Relaxed point defects in Ga3STe2 (C2/m)

Each is one defect in a periodic cell, named by the atoms that it adds and removes. Nearby atoms may have rearranged, and its site needn't be the most stable one. Unless it was free, the lattice is the bulk crystal's, which may come from another functional.

One Ga vacancy (Ga23S8Te16, charge +1, atomic moments summing to 1.3 μB), relaxed in r2SCAN+rVV10:
47
Lattice="-8.5064 5.9147 0.3773 -2.9525 3.9432 10.0633 8.5064 9.8579 -0.3773" pbc="T T T"
Te 2.612 9.775 0.339
Te 2.665 13.791 0.329
Te -5.91 7.954 0.664
Ga 0.939 11.813 0.798
Ga 0.813 3.936 0.858
Ga 0.81 7.9 0.86
Ga -7.58 5.906 1.142
Te 2.526 5.914 1.514
Ga 3.38 9.716 2.911
Ga 3.411 13.764 2.883
S -0.189 3.818 3.002
S -0.187 8.035 2.996
S 0.128 11.825 3.006
S 0.116 15.755 2.973
Ga -5.141 7.973 3.234
Te 5.094 11.743 3.232
Te -3.429 5.943 3.605
Ga 0.792 5.925 3.571
Te -3.368 9.894 3.585
Te -3.316 13.74 3.626
Ga 1.144 9.854 3.908
Ga 1.206 13.809 3.888
Ga -7.373 7.884 4.242
Ga 4.404 11.811 5.779
Ga -4.033 9.851 6.112
Ga -4.008 13.8 6.131
Ga -4.117 5.917 6.16
Te 0.611 5.947 6.199
Te 0.459 13.828 6.426
Te 0.476 9.861 6.491
Ga 2.279 7.938 6.704
Te -8.06 7.912 6.797
Ga 2.188 11.851 6.772
S -3.037 3.949 7.024
S -2.991 7.882 7.038
Ga -6.268 9.831 7.038
S -2.97 11.813 7.049
S -2.972 15.795 7.052
Ga -6.329 5.946 7.16
Ga 4.666 13.794 8.857
Ga -3.855 7.955 9.203
Ga -3.848 11.787 9.196
Ga -3.811 15.786 9.241
Te 2.934 11.815 9.332
Te -5.622 9.887 9.636
Te -5.525 5.943 9.72
Te -5.522 13.797 9.665

One Ga vacancy (Ga23S8Te16, charge +3), relaxed in r2SCAN+rVV10:
47
Lattice="-8.5064 5.9147 0.3773 -2.9525 3.9432 10.0633 8.5064 9.8579 -0.3773" pbc="T T T"
Te 2.695 9.714 0.301
Te 2.721 13.771 0.289
Te -5.869 7.985 0.658
Ga 0.961 11.81 0.725
Ga 0.685 3.756 0.755
Ga 0.685 8.116 0.771
Ga -7.573 5.863 1.095
Te 3.252 5.923 2.406
Ga 3.46 13.761 2.843
Ga 3.398 9.912 2.867
S 0.144 11.84 2.935
S 0.107 15.715 2.93
S 0.049 3.895 2.989
S 0.053 7.967 3
Ga -5.156 7.791 3.222
Te 5.206 11.784 3.202
Te -3.345 5.918 3.591
Te -3.453 9.836 3.577
Te -3.409 13.778 3.594
Ga 0.868 5.928 3.847
Ga 1.24 13.797 3.85
Ga 1.214 9.971 3.933
Ga -7.349 7.776 4.264
Ga 4.405 11.817 5.727
Ga -4.145 5.889 6.119
Ga -4.197 9.879 6.165
Ga -4.154 13.794 6.177
Te 0.394 5.967 6.384
Te 0.413 9.912 6.443
Te 0.455 13.806 6.376
Ga 2.129 7.944 6.739
Ga 2.197 11.853 6.749
Te -8.128 7.872 6.765
S -3.026 3.95 6.982
S -3.07 7.943 6.978
S -3.058 11.814 7.007
S -3.008 15.733 6.958
Ga -6.353 5.923 7.135
Ga -6.44 9.849 7.084
Ga 4.695 13.795 8.807
Ga -3.962 7.999 9.108
Ga -3.965 11.78 9.135
Ga -3.784 15.773 9.174
Te 2.977 11.81 9.29
Te -5.521 5.926 9.692
Te -5.695 9.893 9.653
Te -5.555 13.837 9.659

One Ga vacancy (Ga23S8Te16, charge -1), loosely relaxed in r2SCAN+rVV10:
47
Lattice="-8.5064 5.9147 0.3773 -2.9525 3.9432 10.0633 8.5064 9.8579 -0.3773" pbc="T T T"
Te 2.61 9.815 0.358
Te 2.64 13.783 0.354
Te -5.893 7.921 0.675
Ga 0.85 3.944 0.821
Ga 0.838 7.88 0.817
Ga 0.893 11.817 0.803
Ga -7.589 5.913 1.147
Te 2.541 5.919 1.339
Ga 3.425 9.721 2.924
Ga 3.397 13.784 2.914
S -0.1 3.83 2.991
S -0.091 7.995 2.986
S 0.108 11.833 3.019
S 0.125 15.778 2.978
Ga -5.066 7.992 3.247
Te 5.063 11.788 3.267
Ga 0.958 5.923 3.507
Te -3.428 5.912 3.631
Te -3.345 9.851 3.632
Te -3.312 13.785 3.631
Ga 1.178 9.859 3.886
Ga 1.18 13.816 3.885
Ga -7.303 7.888 4.226
Ga 4.369 11.808 5.807
Te 0.677 5.936 6.132
Ga -4.04 9.829 6.07
Ga -4.023 13.815 6.077
Ga -4.135 5.917 6.171
Te 0.422 13.824 6.422
Te 0.441 9.849 6.464
Ga 2.292 7.959 6.705
Te -8.066 7.919 6.774
Ga 2.145 11.841 6.784
S -3.038 11.823 7.039
S -3.082 3.942 7.059
S -3.011 7.831 7.065
Ga -6.238 9.806 7.062
S -3.015 15.83 7.099
Ga -6.357 5.934 7.155
Ga 4.633 13.798 8.9
Ga -3.847 7.912 9.237
Ga -3.85 11.811 9.219
Te 2.874 11.83 9.349
Ga -3.865 15.793 9.28
Te -5.584 5.938 9.718
Te -5.616 9.872 9.655
Te -5.581 13.796 9.667

One Ga vacancy (Ga23S8Te16, charge -3), loosely relaxed in r2SCAN+rVV10:
47
Lattice="-8.5064 5.9147 0.3773 -2.9525 3.9432 10.0633 8.5064 9.8579 -0.3773" pbc="T T T"
Te 2.627 9.868 0.343
Te 2.663 13.786 0.35
Te 2.54 5.9 0.491
Ga 0.915 3.872 0.837
Te -5.8 7.848 0.77
Ga 0.893 11.835 0.754
Ga 0.867 7.901 0.853
Ga -7.563 5.919 1.149
Ga 3.39 9.847 2.932
Ga 3.46 13.784 2.919
S 0.141 3.742 2.983
S 0.185 8.003 3.029
S 0.075 11.904 2.959
S 0.117 15.696 2.969
Ga -5.051 7.872 3.337
Te 5.161 11.8 3.283
Ga 2.299 5.927 3.478
Te -3.558 13.734 3.649
Te -3.311 5.872 3.658
Te -3.479 9.888 3.657
Ga 1.142 9.916 3.835
Ga 1.208 13.791 3.844
Ga -7.307 7.831 4.217
Ga 4.343 11.809 5.795
Ga -4.259 9.909 6.108
Ga -4.296 13.746 6.115
Ga -4.126 5.931 6.169
Te 0.387 9.918 6.397
Te 0.432 13.827 6.383
Te 0.262 5.936 6.568
Ga 2 7.82 6.765
Te -8.069 7.887 6.777
Ga 2.127 11.834 6.782
S -3.123 7.914 7.039
S -3.087 3.927 7.07
Ga -6.349 5.939 7.148
S -3.155 11.858 7.068
S -3.157 15.758 7.06
Ga -6.461 9.995 7.151
Ga 4.647 13.799 8.91
Ga -3.814 7.889 9.278
Ga -3.88 11.886 9.309
Te 2.881 11.853 9.347
Ga -3.909 15.772 9.27
Te -5.595 5.914 9.703
Te -5.564 9.856 9.722
Te -5.659 13.847 9.718

One Ga vacancy (Ga23S8Te16, charge +2, atomic moments summing to 0.6 μB), relaxed in r2SCAN+rVV10:
47
Lattice="-8.5064 5.9147 0.3773 -2.9525 3.9432 10.0633 8.5064 9.8579 -0.3773" pbc="T T T"
Te 2.695 13.762 0.325
Te 2.678 9.7 0.356
Te -5.941 7.93 0.649
Ga 0.668 8.081 0.818
Ga 0.953 11.788 0.789
Ga 0.905 4.012 0.858
Ga -7.605 5.848 1.122
Te 2.86 5.768 1.969
Ga 3.459 9.753 2.927
Ga 3.427 13.769 2.882
S 0.071 15.695 2.949
S -0.187 3.812 2.966
S -0.075 7.974 3.005
S 0.17 11.796 3.002
Ga -5.246 7.831 3.218
Te 5.139 11.783 3.223
Te -3.626 9.929 3.458
Te -3.415 5.964 3.589
Te -3.191 13.828 3.637
Ga 0.779 5.837 3.698
Ga 1.235 9.876 3.935
Ga 1.221 13.798 3.89
Ga -7.456 7.824 4.244
Ga 4.419 11.821 5.761
Ga -4.121 5.936 6.141
Ga -4.178 9.898 6.115
Ga -4.02 13.812 6.11
Te 0.499 5.972 6.286
Te 0.493 13.83 6.437
Te 0.481 9.882 6.473
Ga 2.253 7.937 6.665
Te -8.123 7.884 6.795
Ga 2.216 11.852 6.772
S -3.027 3.971 7.001
S -3.015 7.973 6.955
S -3.014 11.793 7.011
S -2.968 15.783 7.034
Ga -6.393 9.833 7.067
Ga -6.316 5.968 7.165
Ga 4.678 13.8 8.823
Ga -3.932 11.767 9.132
Ga -3.796 8.035 9.165
Ga -3.788 15.773 9.223
Te 2.965 11.812 9.326
Te -5.657 9.877 9.639
Te -5.544 13.808 9.626
Te -5.445 5.987 9.717

One Ga vacancy (Ga23S8Te16, charge -2, atomic moments summing to 0.6 μB), loosely relaxed in r2SCAN+rVV10:
47
Lattice="-8.5064 5.9147 0.3773 -2.9525 3.9432 10.0633 8.5064 9.8579 -0.3773" pbc="T T T"
Te 2.622 9.881 0.357
Te 2.659 13.779 0.355
Te 2.494 5.9 0.511
Te -5.813 7.846 0.7
Ga 0.891 3.854 0.794
Ga 0.854 7.933 0.792
Ga 0.883 11.845 0.784
Ga -7.57 5.913 1.152
Ga 3.451 13.746 2.92
S 0.22 3.833 2.987
S 0.19 7.975 3.004
Ga 3.311 9.874 2.955
S 0.02 11.92 2.971
S 0.134 15.727 2.985
Ga -5.017 7.892 3.286
Te 5.16 11.738 3.296
Ga 1.909 6.079 3.42
Te -3.334 5.843 3.643
Te -3.366 9.836 3.656
Te -3.941 13.569 3.694
Ga 1.083 9.957 3.881
Ga 1.201 13.789 3.858
Ga -7.261 7.856 4.214
Ga 4.352 11.807 5.819
Ga -4.122 9.841 6.102
Ga -4.12 5.909 6.166
Te 0.593 5.941 6.177
Ga -4.228 13.832 6.237
Te 0.429 13.824 6.396
Te 0.355 9.911 6.457
Te -8.038 7.909 6.771
Ga 2.123 11.828 6.803
Ga 2.088 7.933 6.857
S -3.077 3.923 7.076
Ga -6.349 5.929 7.14
S -3.047 7.841 7.065
Ga -6.306 9.895 7.13
S -3.133 11.875 7.088
S -3.076 15.788 7.102
Ga 4.637 13.803 8.915
Ga -3.846 7.863 9.265
Ga -3.914 11.88 9.296
Ga -3.91 15.783 9.305
Te 2.874 11.855 9.37
Te -5.621 5.912 9.702
Te -5.59 9.85 9.707
Te -5.667 13.845 9.79

One Te vacancy (Ga24S8Te15, charge +2), loosely relaxed in r2SCAN+rVV10:
47
Lattice="-8.5064 5.9147 0.3773 -2.9525 3.9432 10.0633 8.5064 9.8579 -0.3773" pbc="T T T"
Te 2.701 13.774 0.33
Te 2.669 9.699 0.379
Te -5.87 8.016 0.71
Ga 0.613 3.677 0.836
Ga 0.624 8.159 0.847
Ga 0.949 11.813 0.791
Ga -7.566 5.888 1.139
Ga 3.428 9.822 2.947
Ga 3.437 13.774 2.891
S 0.032 3.91 3.039
S 0.018 7.959 3.046
S 0.155 11.825 3.002
S 0.147 15.769 2.977
Te 5.155 11.795 3.248
Ga -5.1 7.889 3.284
Te -3.375 5.912 3.627
Te -3.324 9.839 3.631
Ga -4.986 11.834 3.59
Te -3.29 13.786 3.639
Ga 1.107 5.943 3.715
Ga 1.227 13.811 3.894
Ga 1.215 9.916 3.961
Ga -7.309 7.847 4.297
Ga 4.4 11.827 5.782
Ga -4.144 5.886 6.157
Ga -4.118 9.829 6.188
Ga -4.075 13.846 6.2
Te 0.48 5.97 6.275
Te 0.437 13.809 6.416
Te 0.437 9.896 6.488
Ga 2.185 7.939 6.735
Te -8.106 7.895 6.802
Ga 2.19 11.858 6.796
S -3.034 3.954 7.037
S -2.984 15.783 7.049
S -3.057 7.889 7.072
Ga -6.383 9.859 7.071
S -3.046 11.815 7.072
Ga -6.362 5.922 7.151
Ga 4.68 13.805 8.866
Ga -3.989 7.956 9.186
Ga -3.967 11.782 9.183
Ga -3.798 15.782 9.25
Te 2.961 11.819 9.348
Te -5.597 5.903 9.72
Te -5.704 9.887 9.665
Te -5.582 13.84 9.678

One Te vacancy (Ga24S8Te15, charge -2), loosely relaxed in r2SCAN+rVV10:
47
Lattice="-8.5064 5.9147 0.3773 -2.9525 3.9432 10.0633 8.5064 9.8579 -0.3773" pbc="T T T"
Te 2.65 9.835 0.331
Te 2.495 13.779 0.252
Te 2.691 5.847 0.361
Ga 0.865 11.779 0.74
Ga 0.957 7.826 0.787
Ga 1.004 3.815 0.863
Te -5.783 7.78 0.856
Ga -7.665 5.959 1.119
Ga 3.446 9.964 2.877
S 0.076 11.749 2.941
S -0.044 15.77 2.925
S 0.22 7.809 3.016
S 0.301 3.859 3.084
Ga -5.155 4.452 3.123
Te 5.03 12.11 3.207
Ga -4.98 11.663 3.282
Te -3.371 13.799 3.629
Ga -4.905 6.966 3.657
Te -3.413 9.55 3.72
Ga 1.211 9.861 3.848
Ga 1.169 13.822 3.802
Ga 1.327 5.851 3.931
Ga -7.199 7.705 4.271
Ga 4.294 11.995 5.726
Ga -4.099 6.198 5.953
Ga -4.168 13.835 6.145
Ga -4.129 9.805 6.234
Te 0.459 5.908 6.437
Te 0.43 9.887 6.384
Te 0.361 13.866 6.386
Ga 2.094 11.922 6.742
Te -8.143 7.92 6.804
Ga 2.135 7.901 6.772
S -3.159 4.094 6.966
S -3.149 15.869 6.978
Ga -6.314 5.971 7.119
S -3.113 11.863 7.066
S -3.004 7.982 7.238
Ga -6.354 9.802 7.225
Ga 4.625 13.911 8.814
Ga -3.882 15.802 9.209
Ga -3.856 11.841 9.301
Te 2.918 11.879 9.285
Ga -3.833 7.878 9.422
Te -5.645 5.957 9.741
Te -5.61 13.822 9.7
Te -5.571 9.868 9.819

One Te vacancy (Ga24S8Te15, charge -4), loosely relaxed in r2SCAN+rVV10:
47
Lattice="-8.5064 5.9147 0.3773 -2.9525 3.9432 10.0633 8.5064 9.8579 -0.3773" pbc="T T T"
Te 2.567 5.91 0.378
Te 2.624 9.843 0.354
Te 2.644 13.789 0.499
Ga 0.859 7.904 0.807
Ga 0.898 11.836 0.789
Ga 0.812 3.925 0.851
Te -5.922 7.893 0.88
Ga -7.631 5.886 1.252
Ga 3.363 9.892 2.932
S -0.021 11.711 2.924
S -0.044 4.059 3.008
S 0.059 7.888 3.023
S 0.075 15.739 3.044
Ga -5.174 11.743 3.326
Te 5.118 11.772 3.281
Ga -4.908 4.31 3.476
Ga -4.905 7.382 3.484
Te -3.457 9.83 3.717
Te -3.498 13.759 3.678
Ga 1.093 5.9 3.901
Ga 1.114 9.892 3.86
Ga 1.263 13.737 3.858
Ga -7.227 7.939 4.263
Ga -3.681 5.793 5.162
Ga 4.422 11.799 5.827
Ga -4.232 13.809 6.215
Ga -4.151 9.915 6.251
Te 0.399 9.929 6.413
Te 0.46 13.866 6.432
Te 0.343 5.922 6.462
Ga -5.937 5.909 6.659
Ga 2.159 11.911 6.735
Te -8.016 7.828 6.849
Ga 2.041 7.903 6.785
S -2.879 3.622 7.141
S -3.137 11.947 7.135
S -3.106 15.688 7.08
S -2.904 8.296 7.2
Ga -6.401 9.844 7.186
Ga 4.743 13.744 8.851
Ga -3.841 7.963 9.234
Te 2.887 11.84 9.332
Ga -3.953 11.857 9.334
Ga -3.886 15.784 9.29
Te -5.49 5.902 9.405
Te -5.677 13.841 9.732
Te -5.657 9.88 9.795

One Te vacancy (Ga24S8Te15, charge +1, atomic moments summing to 0.6 μB), loosely relaxed in r2SCAN+rVV10:
47
Lattice="-8.5064 5.9147 0.3773 -2.9525 3.9432 10.0633 8.5064 9.8579 -0.3773" pbc="T T T"
Te 2.677 13.787 0.316
Te 2.575 9.542 0.359
Te -5.931 8.185 0.726
Ga 0.973 11.728 0.791
Ga 0.911 4.391 0.897
Ga 0.947 7.405 0.925
Ga -7.538 5.997 1.125
Ga 3.351 9.787 2.909
Ga 3.413 13.782 2.878
S 0.12 15.781 2.94
S -0.056 3.964 3.021
S -0.048 7.889 3.03
S 0.132 11.81 2.984
Te 5.094 11.761 3.189
Ga -5.162 7.923 3.273
Ga -5.319 11.818 3.299
Te -3.429 5.945 3.593
Te -3.471 9.913 3.591
Te -3.458 13.707 3.601
Ga 0.933 5.93 3.929
Ga 1.137 9.827 3.919
Ga 1.199 13.817 3.87
Ga -7.388 7.923 4.249
Ga 4.404 11.812 5.741
Ga -4.121 5.944 6.15
Ga -4.127 9.886 6.17
Ga -4.105 13.752 6.179
Te 0.486 13.834 6.429
Te 0.429 5.957 6.516
Te 0.475 9.876 6.515
Te -8.093 7.918 6.8
Ga 2.206 7.891 6.829
Ga 2.211 11.854 6.77
S -3.025 3.961 6.988
S -3.027 7.939 7.046
S -3.002 15.751 6.987
Ga -6.357 9.877 7.145
S -2.991 11.808 7.084
Ga -6.323 5.975 7.168
Ga 4.71 13.824 8.823
Ga -3.753 15.769 9.203
Ga -3.826 8.003 9.255
Ga -3.809 11.724 9.279
Te 3.022 11.816 9.322
Te -5.486 5.957 9.728
Te -5.661 9.876 9.717
Te -5.424 13.789 9.749

One Te vacancy (Ga24S8Te15, charge -1, atomic moments summing to 0.6 μB), relaxed in r2SCAN+rVV10:
47
Lattice="-8.5064 5.9147 0.3773 -2.9525 3.9432 10.0633 8.5064 9.8579 -0.3773" pbc="T T T"
Te 2.706 5.847 0.345
Te 2.671 9.848 0.326
Te 2.584 13.817 0.31
Ga 1.013 3.832 0.841
Ga 0.975 7.836 0.781
Ga 0.918 11.821 0.754
Te -5.77 7.77 0.901
Ga -7.653 5.936 1.11
Ga 3.478 9.941 2.863
S -0.038 15.772 2.921
S 0.237 3.897 3.044
S 0.233 7.83 3.007
S 0.145 11.798 2.967
Ga -5.105 4.429 3.224
Te 5.067 12.094 3.212
Ga -4.996 11.659 3.271
Ga -4.988 7.125 3.598
Te -3.348 13.767 3.624
Te -3.416 9.511 3.703
Ga 1.169 13.866 3.827
Ga 1.308 5.866 3.925
Ga 1.251 9.863 3.863
Ga -7.282 7.775 4.279
Ga 4.294 11.951 5.717
Ga -4.304 6.12 6.041
Ga -4.144 13.818 6.141
Ga -4.147 9.799 6.214
Te 0.463 5.921 6.444
Te 0.431 9.873 6.384
Te 0.347 13.843 6.393
Ga 2.097 11.894 6.745
Te -8.19 7.944 6.82
Ga 2.159 7.903 6.78
S -3.199 4.103 6.94
S -3.088 11.827 7.037
S -3.119 15.857 6.979
S -3.052 7.894 7.136
Ga -6.463 5.979 7.222
Ga -6.364 9.815 7.224
Ga 4.622 13.893 8.804
Ga -3.843 15.818 9.216
Ga -3.823 11.821 9.274
Te 2.923 11.874 9.282
Ga -3.81 7.86 9.355
Te -5.554 13.815 9.698
Te -5.639 5.956 9.755
Te -5.542 9.851 9.792

One Te vacancy (Ga24S8Te15, charge -3, atomic moments summing to 0.6 μB), loosely relaxed in r2SCAN+rVV10:
47
Lattice="-8.5064 5.9147 0.3773 -2.9525 3.9432 10.0633 8.5064 9.8579 -0.3773" pbc="T T T"
Te 2.621 5.882 0.367
Te 2.649 9.855 0.357
Te 2.602 13.825 0.449
Ga 0.846 3.922 0.827
Te -5.943 7.865 0.796
Ga 0.915 7.881 0.791
Ga 0.908 11.843 0.796
Ga -7.687 5.901 1.224
Ga 3.434 9.919 2.916
S 0.064 4.005 3.014
S 0.141 7.876 3.01
S 0.081 11.769 2.973
S -0.001 15.782 3.023
Ga -5.086 11.722 3.301
Te 5.086 11.934 3.264
Ga -4.973 4.524 3.404
Ga -5.039 7.293 3.37
Te -3.452 9.681 3.683
Te -3.402 13.763 3.667
Ga 1.189 5.893 3.898
Ga 1.19 9.881 3.87
Ga 1.24 13.834 3.864
Ga -7.281 7.896 4.275
Ga -3.668 5.827 5.55
Ga 4.378 11.844 5.799
Ga -4.161 9.834 6.218
Ga -4.195 13.794 6.19
Te 0.389 5.921 6.436
Te 0.404 9.902 6.405
Te 0.441 13.849 6.429
Ga -6.042 5.922 6.805
Te -8.06 7.863 6.837
Ga 2.086 7.903 6.783
Ga 2.14 11.889 6.754
S -2.995 3.765 7.133
S -3.003 8.077 7.143
S -3.124 11.867 7.089
S -3.117 15.735 7.055
Ga -6.39 9.832 7.199
Ga 4.642 13.79 8.884
Ga -3.872 7.917 9.268
Ga -3.898 11.833 9.307
Te 2.877 11.825 9.34
Ga -3.872 15.783 9.281
Te -5.583 5.921 9.532
Te -5.635 13.817 9.72
Te -5.633 9.878 9.791

One S vacancy (Ga24S7Te16, charge +2), relaxed in r2SCAN+rVV10:
47
Lattice="-8.5064 5.9147 0.3773 -2.9525 3.9432 10.0633 8.5064 9.8579 -0.3773" pbc="T T T"
Te 2.672 5.914 0.34
Te 2.654 9.823 0.348
Te 2.695 13.72 0.329
Ga -7.424 5.903 0.649
Te -5.815 7.934 0.724
Ga 0.91 3.992 0.79
Ga 0.907 7.863 0.753
Ga 0.905 11.762 0.791
Ga 3.426 9.783 2.901
Ga 3.459 13.805 2.863
S 0.174 4.063 3.036
S 0.065 7.874 2.964
S 0.171 11.706 3.038
Ga -5.031 7.862 3.255
Te 5.126 11.79 3.271
Ga -5.04 11.858 3.266
Te -3.337 9.847 3.631
Te -3.373 5.891 3.685
Te -3.289 13.798 3.665
Ga 1.245 6.053 3.893
Ga 1.212 9.718 3.906
Ga 1.459 13.268 4.15
Ga -7.02 8.45 4.538
Ga 4.316 11.813 5.79
Ga -4.169 9.847 6.143
Ga -4.198 5.932 6.216
Ga -4.163 13.794 6.17
Te 0.401 5.965 6.407
Te 0.365 9.839 6.417
Te 0.311 13.831 6.421
Te -8.194 7.9 6.793
Ga 2.136 7.912 6.821
Ga 2.059 11.807 6.777
S -3.106 11.804 7.04
S -3.144 3.942 7.092
S -3.114 7.887 7.078
S -3.105 15.805 7.081
Ga -6.441 5.936 7.156
Ga -6.416 9.897 7.152
Ga 4.469 13.818 8.887
Ga -3.887 7.91 9.293
Ga -3.869 11.832 9.255
Te 2.843 11.827 9.321
Ga -3.886 15.786 9.292
Te -5.654 5.958 9.731
Te -5.631 9.876 9.682
Te -5.594 13.807 9.737

One S vacancy (Ga24S7Te16, charge -2), loosely relaxed in r2SCAN+rVV10:
47
Lattice="-8.5064 5.9147 0.3773 -2.9525 3.9432 10.0633 8.5064 9.8579 -0.3773" pbc="T T T"
Te 2.728 5.923 0.289
Te 2.73 9.918 0.369
Te -5.83 7.879 0.621
Te 2.402 14.004 0.563
Ga 0.995 3.922 0.681
Ga 1.004 7.903 0.727
Ga 0.923 11.849 0.815
Ga -7.954 6.001 2.035
S 0.179 4.012 2.887
S 0.229 7.822 2.948
Ga 3.479 9.89 2.937
S 0.04 11.57 2.957
Ga -5.046 7.88 3.201
Ga -4.969 11.784 3.218
Ga 3.15 13.821 3.187
Te 5.135 11.884 3.351
Te -3.244 9.817 3.609
Te -3.297 13.806 3.624
Ga 0.618 13.943 3.627
Te -3.38 5.847 3.67
Ga 1.307 5.874 3.806
Ga -7.387 7.776 3.87
Ga 1.244 9.802 3.861
Ga 4.407 11.91 5.895
Ga -4.112 9.813 6.101
Ga -4.097 13.804 6.148
Ga -4.116 5.836 6.215
Te 0.488 5.906 6.325
Te 0.497 9.846 6.399
Te 0.346 13.789 6.491
Te -8.045 7.847 6.564
Ga 2.198 7.872 6.766
Ga 2.143 11.909 6.786
S -3.066 7.865 7.037
S -3.049 11.807 7.024
Ga -6.386 5.852 7.089
Ga -6.343 9.798 7.052
S -3.055 15.788 7.056
S -3.029 3.967 7.323
Ga -3.821 11.819 9.248
Ga -3.854 7.888 9.255
Ga 4.663 13.88 9.256
Ga -3.823 15.776 9.28
Te 2.921 11.826 9.359
Te -5.597 9.871 9.638
Te -5.689 6.007 9.684
Te -5.558 13.797 9.691

One S vacancy (Ga24S7Te16, charge -4), relaxed in r2SCAN+rVV10:
47
Lattice="-8.5064 5.9147 0.3773 -2.9525 3.9432 10.0633 8.5064 9.8579 -0.3773" pbc="T T T"
Te 2.746 5.873 0.314
Te 2.809 9.858 0.323
Te 2.675 13.822 0.576
Ga 1.059 7.898 0.701
Ga 1.021 11.826 0.731
Ga 0.92 3.973 0.801
Te -6.008 7.837 0.769
Ga -7.809 5.868 1.848
S 0.276 7.961 2.909
Ga 3.607 9.892 2.89
S 0.087 11.618 2.868
S 0.106 4.228 2.96
Ga -4.972 11.798 3.27
Te 5.384 11.795 3.268
Ga 3.268 13.678 3.286
Ga -5.548 7.78 3.501
Te -3.449 9.7 3.629
Te -3.199 13.77 3.58
Te -3.499 5.904 3.678
Ga 0.745 13.985 3.651
Ga 1.29 6.013 3.831
Ga 1.334 9.907 3.788
Ga -8.169 7.677 3.98
Ga 4.405 11.971 5.705
Ga -4.178 9.785 6.143
Ga -4.034 13.786 6.111
Ga -4.214 5.891 6.177
Te 0.559 9.895 6.321
Te 0.475 5.973 6.37
Te 0.393 13.8 6.55
Ga 2.242 7.892 6.718
Ga 2.207 11.949 6.738
S -3.032 4.001 7.019
Te -8.188 7.923 6.989
S -3.048 11.76 7.005
S -3.064 15.791 6.987
S -3.095 7.892 7.081
Ga -6.415 9.805 7.106
Ga -6.438 5.954 7.185
Ga 4.878 13.769 9.042
Ga -3.78 11.801 9.237
Ga -3.758 15.773 9.217
Ga -3.859 7.917 9.302
Te 2.972 11.786 9.303
Te -5.526 5.913 9.726
Te -5.591 9.915 9.689
Te -5.503 13.795 9.659

One S vacancy (Ga24S7Te16, charge -1, atomic moments summing to 0.6 μB), relaxed in r2SCAN+rVV10:
47
Lattice="-8.5064 5.9147 0.3773 -2.9525 3.9432 10.0633 8.5064 9.8579 -0.3773" pbc="T T T"
Te 2.699 5.908 0.294
Te 2.688 9.908 0.35
Te 2.457 13.939 0.456
Ga 0.956 3.926 0.707
Te -5.912 7.813 0.684
Ga 0.968 7.897 0.726
Ga 0.893 11.844 0.797
Ga -7.825 6.018 1.908
S 0.165 3.996 2.917
Ga 3.461 9.88 2.911
S 0.2 7.859 2.951
S 0.088 11.708 2.989
Ga 3.346 13.779 2.979
Ga -5.046 7.88 3.233
Ga -5.001 11.794 3.221
Te 5.172 11.839 3.351
Te -3.266 9.832 3.607
Te -3.318 13.809 3.628
Te -3.36 5.855 3.676
Ga 0.989 13.872 3.723
Ga 1.279 5.902 3.826
Ga 1.236 9.837 3.871
Ga -7.376 7.797 3.966
Ga 4.395 11.899 5.898
Ga -4.12 9.819 6.109
Ga -4.119 5.836 6.231
Ga -4.127 13.803 6.151
Te 0.457 5.911 6.342
Te 0.465 9.863 6.4
Te 0.356 13.814 6.412
Te -8.069 7.847 6.62
Ga 2.164 7.88 6.769
Ga 2.131 11.903 6.782
S -3.067 7.861 7.037
S -3.063 11.815 7.02
Ga -6.38 5.878 7.129
Ga -6.358 9.812 7.051
S -3.09 15.787 7.084
S -3.032 3.954 7.304
Ga -3.846 11.815 9.238
Ga 4.661 13.858 9.227
Ga -3.867 7.893 9.252
Ga -3.887 15.779 9.299
Te 2.879 11.846 9.364
Te -5.617 9.865 9.633
Te -5.677 5.991 9.713
Te -5.603 13.78 9.699

One interstitial Ga atom (Ga25S8Te16, charge +3), loosely relaxed in r2SCAN+rVV10:
49
Lattice="-8.5064 5.9147 0.3773 -2.9525 3.9432 10.0633 8.5064 9.8579 -0.3773" pbc="T T T"
Te 2.709 5.85 0.294
Te 2.79 9.822 0.273
Te 2.682 13.816 0.367
Ga 1.058 7.871 0.636
Te -5.863 7.858 0.697
Ga 1.056 11.777 0.654
Ga 0.925 3.92 0.782
Ga -7.614 5.901 1.162
Ga -1.395 9.803 2.282
Ga 3.566 9.851 2.824
S 0.061 11.526 2.832
S 0.108 8.019 2.856
Ga 3.476 13.758 2.863
S 0.11 3.943 3.006
S 0.091 15.835 3.019
Ga -5.169 7.735 3.231
Ga -5.126 11.972 3.185
Te 5.215 11.837 3.257
Te -3.277 13.752 3.641
Te -3.342 5.904 3.662
Te -3.609 9.832 3.729
Ga 1.214 5.757 3.938
Ga 1.378 9.82 3.874
Ga 1.372 14.193 4.047
Ga -7.335 7.924 4.309
Ga 4.394 11.87 5.774
Ga -4.153 5.915 6.19
Ga -3.992 13.792 6.196
Ga -4.139 9.826 6.35
Te 0.396 5.971 6.436
Te 0.464 9.871 6.373
Te 0.395 13.812 6.43
Ga 2.177 7.904 6.564
Te -8.12 7.927 6.822
Ga 2.176 11.871 6.759
S -3.017 15.79 7.014
S -3.053 3.974 7.069
S -3.045 7.881 7.104
S -2.985 11.805 7.053
Ga -6.38 5.959 7.195
Ga -6.416 9.873 7.208
Ga 4.636 13.815 8.895
Ga -3.778 11.755 9.242
Ga -3.758 15.863 9.215
Ga -3.871 7.876 9.309
Te 2.938 11.813 9.313
Te -5.611 5.922 9.729
Te -5.585 9.885 9.731
Te -5.389 13.814 9.863
